Relaxed crystal structures

Tl2BaO2 (R-3m), relaxed in r2SCAN:
{"group": "R-3m", "cell": {"a": 3.771, "c": 28.115}, "sites": [["Tl", "6c", 0, 0, 0.225], ["Ba", "3a", 0, 0, 0], ["O", "6c", 0, 0, 0.3892]]}

Ba2AgInO4 (P4/mmm), relaxed in r2SCAN:
{"group": "P4/mmm", "cell": {"a": 4.161, "c": 8.592}, "sites": [["Ag", "1a", 0, 0, 0], ["Ba", "2h", 0.5, 0.5, 0.2795], ["In", "1b", 0, 0, 0.5], ["O", "2e", 0, 0.5, 0.5], ["O", "2g", 0, 0, 0.2347]]}

NaBa2InO4 (P4/mmm), relaxed in r2SCAN:
{"group": "P4/mmm", "cell": {"a": 4.18, "c": 8.928}, "sites": [["Na", "1a", 0, 0, 0], ["Ba", "2h", 0.5, 0.5, 0.2955], ["In", "1b", 0, 0, 0.5], ["O", "2e", 0, 0.5, 0.5], ["O", "2g", 0, 0, 0.2405]]}

Ba2MgO3 (C2/c), relaxed in r2SCAN:
{"group": "C2/c", "cell": {"a": 5.905, "b": 11.415, "c": 12.616, "beta": 93}, "sites": [["Ba", "8f", 0.2358, 0.2054, 0.3496], ["Ba", "8f", 0.2417, 0.1064, 0.9247], ["Mg", "8f", 0.2342, 0.4992, 0.8342], ["O", "4e", 0, 0.002, 0.25], ["O", "4e", 0, 0.413, 0.25], ["O", "8f", 0.1758, 0.3319, 0.8677], ["O", "8f", 0.2214, 0.0973, 0.5368]]}
